Relaxed structures from a DFT study of a Si dangling bond (backed by three C) near the interface of nitrided SiO2 on the polar faces of 4H-SiC

They can include metastable forms and reference structures, such as a clean host or a free molecule. Learned potentials proposed many of the starting structures, and made any amorphous part.

A reaction's end (C83FH3N13O62Si122, net moment 1 μB), relaxed in HSE06:
284
Lattice="11.0972 0 0 -0.4268 11.089 0 -0.4669 -0.38 26.8402" pbc="T T T"
C 7.991 0.701 0.562
C 2.033 2.062 0.73
C 3.289 7.292 0.705
C 0.204 7.945 0.692
C 10.131 2.939 0.819
C 6.338 6.518 0.763
N 5.008 1.379 0.948
C 1.216 5.06 0.884
N 8.374 8.788 0.91
N 5.407 9.568 0.891
N 10.546 10.971 0.919
N 7.097 3.609 0.993
N 4.195 4.286 0.996
N 9.248 5.825 1.029
N 2.452 10.25 0.963
Si 9.732 1.134 1.328
Si 5.027 7.856 1.303
Si 1.992 8.551 1.347
Si 10.047 9.288 1.313
Si 7.105 10.009 1.276
Si 1.579 0.325 1.377
Si 6.684 1.904 1.37
Si 3.762 2.59 1.383
Si 0.767 3.333 1.442
Si 2.947 5.518 1.443
Si 8.047 7.078 1.421
Si 4.141 10.759 1.384
Si 8.777 4.137 1.451
Si 5.844 4.779 1.454
Si -0.16 6.25 1.484
C 9.684 1.135 3.228
C 4.993 7.776 3.214
C 1.992 8.499 3.242
C 10.126 9.24 3.223
C 7.129 10.032 3.2
C 1.579 0.381 3.264
C 6.711 1.858 3.258
C 3.714 2.594 3.275
C 0.747 3.336 3.307
C 8.832 4.09 3.315
C 5.857 4.831 3.317
C 2.883 5.567 3.309
C -0.12 6.29 3.333
C 7.978 7.059 3.293
C 4.142 10.735 3.267
Si 6.277 0.143 3.891
Si 3.287 0.872 3.904
Si 0.301 1.607 3.896
Si 8.408 2.355 3.901
Si 5.428 3.092 3.91
Si 2.454 3.832 3.924
Si 10.548 4.563 3.933
Si 7.557 5.331 3.933
Si 4.584 6.066 3.917
Si 1.591 6.789 3.919
Si 9.689 7.541 3.916
Si 6.699 8.301 3.872
Si 3.709 9.008 3.875
Si 0.722 9.741 3.884
Si 8.839 10.489 3.857
C 6.276 0.141 5.789
C 3.29 0.877 5.795
C 0.3 1.61 5.784
C 8.412 2.354 5.791
C 5.432 3.097 5.796
C 2.448 3.838 5.804
C 10.549 4.572 5.81
C 7.557 5.328 5.811
C 4.58 6.067 5.801
C 1.587 6.794 5.806
C 9.687 7.541 5.8
C 6.694 8.286 5.778
C 3.71 9.007 5.78
C 0.726 9.739 5.779
C 8.836 10.483 5.76
Si 1.581 0.373 6.401
Si 9.69 1.113 6.396
Si 6.707 1.863 6.419
Si 3.728 2.604 6.414
Si 0.736 3.338 6.411
Si 8.833 4.088 6.41
Si 5.851 4.828 6.425
Si 2.876 5.567 6.418
Si -0.129 6.308 6.413
Si 7.978 7.054 6.422
Si 4.994 7.788 6.421
Si 2.007 8.517 6.426
Si 10.117 9.262 6.414
Si 7.129 10.002 6.409
Si 4.14 10.732 6.415
C 1.583 0.369 8.279
C 9.689 1.109 8.272
C 6.705 1.868 8.306
C 3.733 2.609 8.29
C 0.736 3.342 8.29
C 8.826 4.095 8.28
C 5.846 4.827 8.312
C 2.878 5.568 8.295
C -0.135 6.315 8.288
C 7.979 7.051 8.314
C 4.992 7.783 8.312
C 2.005 8.517 8.322
C 10.118 9.265 8.306
C 7.127 10 8.302
C 4.138 10.732 8.31
Si -0.117 -0.1 8.933
Si 7.986 0.636 8.929
Si 4.996 1.372 8.937
Si 2.035 2.083 8.884
Si 10.092 2.843 8.861
Si 7.129 3.599 8.934
Si 4.143 4.333 8.948
Si 1.163 5.102 8.887
Si 9.266 5.812 8.933
Si 6.271 6.552 8.945
Si 8.412 8.777 8.938
Si 5.419 9.501 8.943
Si 3.287 7.285 8.955
Si 0.291 8.027 8.951
Si 2.429 10.241 8.953
C 2.045 2.073 10.743
C 10.084 2.843 10.707
C 1.163 5.116 10.744
C -0.11 -0.091 10.836
C 7.987 0.644 10.823
C 4.99 1.374 10.829
C 7.136 3.605 10.825
C 9.268 5.81 10.836
C 6.273 6.551 10.842
C 8.413 8.786 10.831
C 5.412 9.492 10.841
C 4.144 4.336 10.854
C 3.278 7.278 10.861
C 0.277 8.024 10.857
C 2.421 10.236 10.862
Si 0.731 3.342 11.135
Si 9.708 1.153 11.429
Si 6.697 1.881 11.435
Si 8.864 4.069 11.43
Si 7.987 7.057 11.439
Si 7.119 10.012 11.441
Si 1.588 0.402 11.499
Si 3.702 2.607 11.459
Si 5.862 4.826 11.477
Si 2.841 5.548 11.487
Si -0.121 6.283 11.486
Si 4.983 7.761 11.486
Si 1.982 8.503 11.483
Si 10.117 9.287 11.474
Si 4.138 10.734 11.456
C 0.733 3.336 12.858
C 9.726 1.181 13.323
C 6.681 1.892 13.302
C 8.901 4.056 13.338
C 7.991 7.077 13.317
C 7.109 10.021 13.322
C 4.134 10.723 13.343
C 3.683 2.62 13.367
C 5.902 4.828 13.393
C 2.821 5.513 13.415
C -0.129 6.258 13.436
C 4.966 7.738 13.414
C 1.964 8.494 13.367
C 10.11 9.319 13.383
C 1.589 0.425 13.485
Si 6.253 0.171 13.936
Si 0.357 1.849 13.882
Si 8.405 2.366 13.915
Si 2.207 3.747 13.876
Si -0.377 4.387 13.884
Si 7.666 5.336 13.929
Si 6.689 8.293 13.934
Si 3.677 8.998 13.923
Si 8.803 10.566 13.934
Si 3.331 0.897 13.999
Si 5.416 3.127 13.99
Si 9.683 7.589 13.958
Si 4.551 5.962 14.063
Si 1.567 6.741 14.078
Si 0.716 9.752 14.065
C 0.729 3.306 15.17
H 6.232 6.5 15.21
O 8.063 5.393 15.529
F 6.69 8.462 15.533
O 3.483 8.96 15.543
O 3.637 0.97 15.621
O 8.386 2.199 15.553
O 8.558 10.758 15.565
N 6.301 0.422 15.675
O 4.417 5.607 15.697
N 9.541 7.761 15.671
N 5.369 3.098 15.752
N 0.738 9.441 15.81
N 1.641 6.814 15.856
Si 7.921 0.762 16.179
Si 5.054 1.46 16.285
H 0.71 3.279 16.258
Si 2.133 8.456 16.282
Si 9.042 6.304 16.436
Si 4.983 4.474 16.738
O 10.41 5.439 16.723
Si -0.606 8.777 16.696
Si 0.646 6.272 17.186
O 6.112 5.202 17.658
O 8.245 6.745 17.738
O 0.051 7.694 17.726
O 7.914 0.871 17.758
O 2.586 8.452 17.81
O 9.783 9.692 17.824
O 4.9 1.501 17.902
O 3.931 3.914 17.867
Si 6.89 6.341 18.501
O 1.192 5.673 18.614
O 5.987 7.669 18.696
O 0.287 0.649 18.829
Si 4.002 2.561 18.766
O 2.516 1.978 18.971
Si 10.018 10.469 19.216
Si 7.626 0.376 19.258
O 6.034 10.334 19.308
Si 2.474 8.857 19.353
O 2.08 10.422 19.4
Si 1.721 0.736 19.579
Si 5.547 8.833 19.73
O 9.002 -0.258 19.769
O 7.451 5.776 19.901
Si 0.694 6.38 20.027
O 3.957 8.764 19.968
O 7.421 1.717 20.131
O 10.155 6.198 20.114
O 1.438 7.842 20.088
O 4.627 2.758 20.231
O -0.378 9.821 20.566
Si 8.812 5.498 20.733
O 8.936 3.872 20.85
O 6.218 8.461 21.143
O 1.408 0.874 21.175
Si 7.925 2.694 21.33
O 1.197 5.67 21.398
Si 5.139 2.598 21.75
Si 0.207 10.683 21.834
O 6.555 3.373 21.887
O 5.457 1.066 22.182
O 8.562 6.109 22.2
O 7.616 10.412 22.161
O 8.647 1.828 22.495
Si 6.618 9.202 22.502
O 10.527 0.051 22.782
O 4.005 3.112 22.762
O 1.262 9.925 22.802
Si 8.971 0.325 23.006
Si 1.3 5.776 23.001
O 5.34 9.808 23.273
O 7.352 8.144 23.429
O 1.851 4.365 23.525
Si 7.737 6.593 23.479
O 2.342 6.917 23.462
Si 5.296 0.229 23.556
O 6.402 5.7 23.682
O -0.086 6.103 23.753
O 3.734 0.21 23.881
Si 3.197 3.66 24.036
Si 2.038 10.361 24.162
O 8.618 0.012 24.571
O 4.586 7.317 24.687
O 6.144 0.861 24.803
O 4.202 4.683 24.781
Si 5.297 5.866 24.836
O 8.647 6.525 24.792
Si 2.992 7.525 24.799
O 2.559 9.055 24.931
O 1.519 0.143 25.132
O 2.651 2.543 25.073
Si 10.13 6.044 25.107
O -0.045 2.168 25.231
O 8.281 2.359 25.367
Si 7.608 0.861 25.527
O 9.979 4.469 25.49
Si 1.433 1.66 25.692
Si 9.74 2.91 25.843
O 2.545 6.718 26.142
O -0.301 7.139 26.14
O 6.109 5.878 26.224
H 0.788 4.686 26.635

A reaction's end (C83FH2N13O62Si122), relaxed in HSE06:
283
Lattice="11.0972 0 0 -0.4268 11.089 0 -0.4669 -0.38 26.8402" pbc="T T T"
C 7.991 0.7 0.562
C 2.033 2.06 0.731
C 3.289 7.291 0.707
C 0.205 7.943 0.695
C 10.131 2.938 0.821
C 6.338 6.516 0.766
C 1.215 5.058 0.886
N 8.374 8.785 0.912
N 5.407 9.565 0.894
N 10.546 10.969 0.921
N 5.008 1.376 0.95
N 7.096 3.607 0.996
N 4.195 4.283 0.998
N 9.248 5.822 1.032
N 2.451 10.248 0.965
Si 9.732 1.132 1.329
Si 5.027 7.853 1.305
Si 1.992 8.549 1.35
Si 10.047 9.286 1.316
Si 7.105 10.006 1.277
Si 1.579 0.323 1.379
Si 6.684 1.901 1.371
Si 3.762 2.588 1.385
Si 0.767 3.331 1.445
Si 2.947 5.516 1.445
Si 8.047 7.075 1.423
Si 4.14 10.757 1.386
Si 8.776 4.135 1.454
Si 5.843 4.777 1.456
Si -0.16 6.248 1.486
C 9.684 1.132 3.23
C 4.993 7.773 3.216
C 1.992 8.496 3.244
C 10.126 9.237 3.225
C 7.13 10.029 3.202
C 1.579 0.378 3.266
C 6.712 1.855 3.26
C 3.714 2.59 3.277
C 0.747 3.333 3.309
C 8.832 4.087 3.318
C 5.857 4.828 3.32
C 2.883 5.564 3.311
C -0.12 6.287 3.335
C 7.978 7.056 3.295
C 4.142 10.732 3.269
Si 6.277 0.139 3.893
Si 3.287 0.869 3.906
Si 0.301 1.603 3.898
Si 8.408 2.351 3.904
Si 5.428 3.088 3.912
Si 2.455 3.829 3.926
Si 10.548 4.56 3.935
Si 7.557 5.328 3.936
Si 4.584 6.063 3.919
Si 1.591 6.786 3.921
Si 9.689 7.537 3.918
Si 6.699 8.298 3.874
Si 3.709 9.005 3.878
Si 0.722 9.738 3.886
Si 8.839 10.485 3.859
C 6.276 0.137 5.791
C 3.29 0.872 5.797
C 0.3 1.606 5.787
C 8.412 2.35 5.794
C 5.433 3.092 5.798
C 2.448 3.833 5.807
C 10.549 4.568 5.812
C 7.557 5.324 5.813
C 4.58 6.063 5.803
C 1.587 6.79 5.808
C 9.687 7.537 5.802
C 6.694 8.282 5.78
C 3.71 9.003 5.783
C 0.727 9.735 5.781
C 8.836 10.479 5.763
Si 1.581 0.369 6.403
Si 9.69 1.108 6.399
Si 6.707 1.859 6.422
Si 3.728 2.599 6.416
Si 0.736 3.334 6.414
Si 8.833 4.083 6.412
Si 5.852 4.823 6.427
Si 2.876 5.563 6.42
Si -0.129 6.303 6.415
Si 7.978 7.05 6.424
Si 4.994 7.784 6.423
Si 2.007 8.512 6.427
Si 10.117 9.257 6.416
Si 7.129 9.998 6.411
Si 4.141 10.728 6.418
C 1.584 0.364 8.282
C 9.689 1.103 8.277
C 6.706 1.862 8.31
C 3.733 2.604 8.293
C 0.736 3.336 8.294
C 8.826 4.089 8.283
C 5.847 4.821 8.314
C 2.878 5.562 8.297
C -0.134 6.309 8.29
C 7.98 7.045 8.315
C 4.992 7.778 8.313
C 2.005 8.511 8.324
C 10.119 9.261 8.309
C 7.126 9.995 8.304
C 4.139 10.727 8.313
Si -0.117 -0.105 8.936
Si 7.986 0.629 8.935
Si 4.997 1.366 8.94
Si 2.035 2.078 8.887
Si 10.092 2.838 8.865
Si 7.13 3.593 8.937
Si 4.144 4.327 8.95
Si 1.163 5.096 8.89
Si 9.267 5.805 8.934
Si 6.272 6.546 8.944
Si 8.412 8.773 8.94
Si 5.419 9.496 8.946
Si 3.287 7.279 8.957
Si 0.291 8.022 8.952
Si 2.429 10.236 8.955
C 2.045 2.068 10.746
C 10.084 2.836 10.712
C 1.164 5.109 10.749
C -0.11 -0.096 10.839
C 7.987 0.634 10.831
C 4.991 1.367 10.833
C 7.137 3.598 10.829
C 9.27 5.802 10.835
C 6.274 6.545 10.839
C 8.413 8.781 10.833
C 5.412 9.485 10.844
C 4.146 4.33 10.857
C 3.277 7.271 10.861
C 0.277 8.018 10.859
C 2.422 10.23 10.864
Si 0.731 3.335 11.14
Si 9.708 1.145 11.434
Si 6.698 1.875 11.439
Si 8.865 4.064 11.436
Si 7.989 7.049 11.434
Si 7.118 10.001 11.45
Si 1.589 0.396 11.502
Si 3.703 2.602 11.461
Si 5.864 4.822 11.478
Si 2.843 5.541 11.489
Si -0.121 6.277 11.488
Si 4.983 7.752 11.485
Si 1.982 8.496 11.485
Si 10.118 9.282 11.475
Si 4.138 10.728 11.46
C 0.732 3.33 12.863
C 9.725 1.172 13.329
C 6.682 1.886 13.306
C 7.992 7.066 13.304
C 7.105 10.005 13.341
C 4.134 10.714 13.348
C 3.686 2.615 13.367
C 8.902 4.051 13.35
C 5.906 4.833 13.392
C 2.822 5.504 13.424
C -0.131 6.253 13.438
C 4.968 7.723 13.409
C 1.965 8.485 13.367
C 10.111 9.315 13.382
C 1.59 0.419 13.488
Si 6.251 0.165 13.944
Si 0.357 1.842 13.887
Si 8.405 2.359 13.921
Si 2.208 3.737 13.88
Si -0.375 4.383 13.892
Si 7.665 5.331 13.923
Si 6.688 8.266 13.927
Si 3.68 8.986 13.924
Si 8.803 10.556 13.942
Si 3.333 0.892 14.002
Si 5.42 3.129 13.988
Si 9.679 7.586 13.956
Si 4.549 5.959 14.054
Si 1.564 6.734 14.081
Si 0.717 9.745 14.065
C 0.732 3.3 15.176
O 7.976 5.45 15.53
F 6.655 8.252 15.524
O 3.48 8.945 15.543
O 3.64 0.975 15.623
O 8.388 2.194 15.558
O 8.55 10.749 15.572
N 6.298 0.422 15.682
N 5.372 3.108 15.748
O 4.539 5.668 15.69
N 9.523 7.774 15.666
N 0.737 9.431 15.808
N 1.633 6.8 15.858
Si 7.919 0.759 16.185
Si 5.055 1.472 16.287
H 0.716 3.272 16.263
Si 2.129 8.443 16.283
Si 9 6.322 16.428
Si 5.015 4.499 16.732
O 10.371 5.447 16.694
Si -0.613 8.778 16.694
Si 0.615 6.263 17.177
O 6.13 5.183 17.699
O 0.036 7.689 17.72
O 7.911 0.873 17.763
O 3.932 3.934 17.842
O 8.243 6.758 17.755
O 2.582 8.444 17.81
O 9.79 9.702 17.823
O 4.903 1.52 17.901
Si 6.888 6.349 18.517
O 1.16 5.663 18.606
O 5.975 7.672 18.702
O 0.282 0.665 18.83
Si 4 2.587 18.753
O 2.517 1.99 18.957
Si 10.018 10.479 19.215
Si 7.623 0.378 19.262
Si 2.467 8.861 19.349
O 6.03 10.338 19.311
O 2.071 10.427 19.381
Si 1.723 0.747 19.569
Si 5.538 8.838 19.734
O 9.001 -0.256 19.769
O 7.446 5.802 19.925
Si 0.684 6.381 20.023
O 3.948 8.775 19.972
O 7.417 1.72 20.133
O 10.146 6.207 20.123
O 1.43 7.842 20.08
O 4.618 2.782 20.224
O -0.375 9.833 20.564
Si 8.808 5.506 20.745
O 8.928 3.878 20.85
O 6.211 8.467 21.146
O 1.42 0.882 21.168
Si 7.918 2.7 21.33
O 1.193 5.675 21.395
Si 5.13 2.608 21.742
Si 0.211 10.697 21.83
O 6.547 3.38 21.884
O 5.446 1.074 22.175
O 8.569 6.105 22.218
O 7.623 10.412 22.161
O 8.639 1.834 22.496
Si 6.619 9.206 22.503
O 10.531 0.07 22.776
O 3.997 3.118 22.758
O 1.263 9.934 22.8
Si 8.973 0.332 23.004
Si 1.296 5.78 22.999
O 5.343 9.818 23.273
O 7.35 8.146 23.431
O 1.844 4.367 23.524
Si 7.736 6.596 23.489
O 2.34 6.917 23.462
Si 5.295 0.239 23.551
O 6.402 5.702 23.687
O -0.088 6.108 23.754
O 3.736 0.214 23.886
Si 3.191 3.664 24.034
Si 2.038 10.365 24.162
O 8.621 0.017 24.569
O 4.584 7.319 24.688
O 6.146 0.871 24.797
O 4.197 4.686 24.779
Si 5.293 5.867 24.838
O 8.645 6.532 24.803
Si 2.989 7.526 24.799
O 2.556 9.057 24.929
O 1.518 0.144 25.134
O 2.648 2.547 25.072
Si 10.129 6.047 25.109
O -0.045 2.17 25.234
O 8.281 2.362 25.37
Si 7.608 0.864 25.524
O 9.98 4.471 25.492
Si 1.433 1.661 25.693
Si 9.74 2.912 25.845
O 2.544 6.72 26.143
O -0.298 7.138 26.143
O 6.104 5.876 26.227
H 0.788 4.684 26.637
